Relaxed structures: Ta6V2Pd

A uniaxial stress strained Ta6V2Pd along [010]. Positive strain is tensile. Indices refer to the conventional cell of the ordered crystal (Immm). On the tetragonal axes of the simpler crystal in which Ta and V aren't told apart, [010] is of the type <100>. The atoms and the rest of the lattice relaxed, so that the only stress is the imposed one.

Ta6V2Pd (Immm), relaxed in BEEF-vdW (VASP):
{"group": "Immm", "cell": {"a": 3.312, "b": 9.535, "c": 9.68}, "sites": [["Pd", "2a", 0, 0, 0], ["Ta", "4i", 0, 0, 0.341], ["Ta", "8l", 0, 0.3282, 0.336], ["V", "4g", 0, 0.3321, 0]]}

Ta6V2Pd (Immm), +0.5% uniaxial strain along [010], relaxed in r2SCAN (our DFT code):
{"group": "Immm", "cell": {"a": 3.289, "b": 9.518, "c": 9.588}, "sites": [["Pd", "2a", 0, 0, 0], ["Ta", "4i", 0, 0, 0.3406], ["Ta", "8l", 0, 0.3286, 0.3362], ["V", "4g", 0, 0.3321, 0]]}

Ta6V2Pd (Immm), +0.5% uniaxial strain along [010], relaxed in PBEsol (our DFT code):
{"group": "Immm", "cell": {"a": 3.269, "b": 9.449, "c": 9.521}, "sites": [["Pd", "2a", 0, 0, 0], ["Ta", "4i", 0, 0, 0.3401], ["Ta", "8l", 0, 0.3288, 0.3361], ["V", "4g", 0, 0.3319, 0]]}

Ta6V2Pd (Immm), +0.5% uniaxial strain along [010], relaxed in BEEF-vdW (VASP):
{"group": "Immm", "cell": {"a": 3.306, "b": 9.584, "c": 9.662}, "sites": [["Pd", "2a", 0, 0, 0], ["Ta", "4i", 0, 0, 0.3409], ["Ta", "8l", 0, 0.3281, 0.336], ["V", "4g", 0, 0.3322, 0]]}

Ta6V2Pd (Immm), +0.5% uniaxial strain along [010], relaxed in HSE06 (our DFT code):
{"group": "Immm", "cell": {"a": 3.263, "b": 9.53, "c": 9.647}, "sites": [["Pd", "2a", 0, 0, 0], ["Ta", "4i", 0, 0, 0.343], ["Ta", "8l", 0, 0.3271, 0.3373], ["V", "4g", 0, 0.3318, 0]]}

Ta6V2Pd (Immm), +1% uniaxial strain along [010], relaxed in r2SCAN (our DFT code):
{"group": "Immm", "cell": {"a": 3.284, "b": 9.566, "c": 9.572}, "sites": [["Pd", "2a", 0, 0, 0], ["Ta", "4i", 0, 0, 0.3405], ["Ta", "8l", 0, 0.3285, 0.3361], ["V", "4g", 0, 0.3323, 0]]}

Ta6V2Pd (Immm), +1% uniaxial strain along [010], relaxed in PBEsol (our DFT code):
{"group": "Immm", "cell": {"a": 3.264, "b": 9.496, "c": 9.503}, "sites": [["Pd", "2a", 0, 0, 0], ["Ta", "4i", 0, 0, 0.3399], ["Ta", "8l", 0, 0.3288, 0.336], ["V", "4g", 0, 0.332, 0]]}

Ta6V2Pd (Immm), +1% uniaxial strain along [010], relaxed in BEEF-vdW (VASP):
{"group": "Immm", "cell": {"a": 3.301, "b": 9.632, "c": 9.646}, "sites": [["Pd", "2a", 0, 0, 0], ["Ta", "4i", 0, 0, 0.3407], ["Ta", "8l", 0, 0.3281, 0.3359], ["V", "4g", 0, 0.3324, 0]]}

Ta6V2Pd (Immm), +1% uniaxial strain along [010], relaxed in HSE06 (our DFT code):
{"group": "Immm", "cell": {"a": 3.258, "b": 9.577, "c": 9.634}, "sites": [["Pd", "2a", 0, 0, 0], ["Ta", "4i", 0, 0, 0.343], ["Ta", "8l", 0, 0.327, 0.3373], ["V", "4g", 0, 0.332, 0]]}

Ta6V2Pd (Immm), +1.5% uniaxial strain along [010], relaxed in r2SCAN (our DFT code):
{"group": "Immm", "cell": {"a": 3.278, "b": 9.556, "c": 9.613}, "sites": [["Pd", "2a", 0, 0, 0], ["Ta", "4g", 0, 0.3404, 0], ["Ta", "8l", 0, 0.3361, 0.3285], ["V", "4i", 0, 0, 0.3324]]}

Ta6V2Pd (Immm), +1.5% uniaxial strain along [010], relaxed in PBEsol (our DFT code):
{"group": "Immm", "cell": {"a": 3.259, "b": 9.485, "c": 9.543}, "sites": [["Pd", "2a", 0, 0, 0], ["Ta", "4g", 0, 0.3398, 0], ["Ta", "8l", 0, 0.3359, 0.3288], ["V", "4i", 0, 0, 0.3322]]}

Ta6V2Pd (Immm), +1.5% uniaxial strain along [010], relaxed in BEEF-vdW (VASP):
{"group": "Immm", "cell": {"a": 3.296, "b": 9.629, "c": 9.679}, "sites": [["Pd", "2a", 0, 0, 0], ["Ta", "4g", 0, 0.3406, 0], ["Ta", "8l", 0, 0.3359, 0.3281], ["V", "4i", 0, 0, 0.3325]]}

Ta6V2Pd (Immm), +1.5% uniaxial strain along [010], relaxed in HSE06 (our DFT code):
{"group": "Immm", "cell": {"a": 3.252, "b": 9.621, "c": 9.625}, "sites": [["Pd", "2a", 0, 0, 0], ["Ta", "4g", 0, 0.343, 0], ["Ta", "8l", 0, 0.3373, 0.327], ["V", "4i", 0, 0, 0.3322]]}

Ta6V2Pd (Immm), +1.5% uniaxial strain along [010], other dimensions held, relaxed in r2SCAN (our DFT code):
{"group": "Immm", "cell": {"a": 3.294, "b": 9.603, "c": 9.613}, "sites": [["Pd", "2a", 0, 0, 0], ["Ta", "4g", 0, 0.3406, 0], ["Ta", "8l", 0, 0.336, 0.3285], ["V", "4i", 0, 0, 0.3323]]}

Ta6V2Pd (Immm), +1.5% uniaxial strain along [010], other dimensions held, relaxed in PBEsol (our DFT code):
{"group": "Immm", "cell": {"a": 3.274, "b": 9.539, "c": 9.543}, "sites": [["Pd", "2a", 0, 0, 0], ["Ta", "4g", 0, 0.3399, 0], ["Ta", "8l", 0, 0.3359, 0.3287], ["V", "4i", 0, 0, 0.3321]]}

Ta6V2Pd (Immm), +1.5% uniaxial strain along [010], other dimensions held, relaxed in BEEF-vdW (VASP):
{"group": "Immm", "cell": {"a": 3.311, "b": 9.679, "c": 9.681}, "sites": [["Pd", "2a", 0, 0, 0], ["Ta", "4i", 0, 0, 0.3408], ["Ta", "8l", 0, 0.328, 0.3358], ["V", "4g", 0, 0.3325, 0]]}

Ta6V2Pd (Immm), +1.5% uniaxial strain along [010], other dimensions held, relaxed in HSE06 (our DFT code):
{"group": "Immm", "cell": {"a": 3.269, "b": 9.625, "c": 9.661}, "sites": [["Pd", "2a", 0, 0, 0], ["Ta", "4i", 0, 0, 0.3432], ["Ta", "8l", 0, 0.3269, 0.3371], ["V", "4g", 0, 0.3319, 0]]}
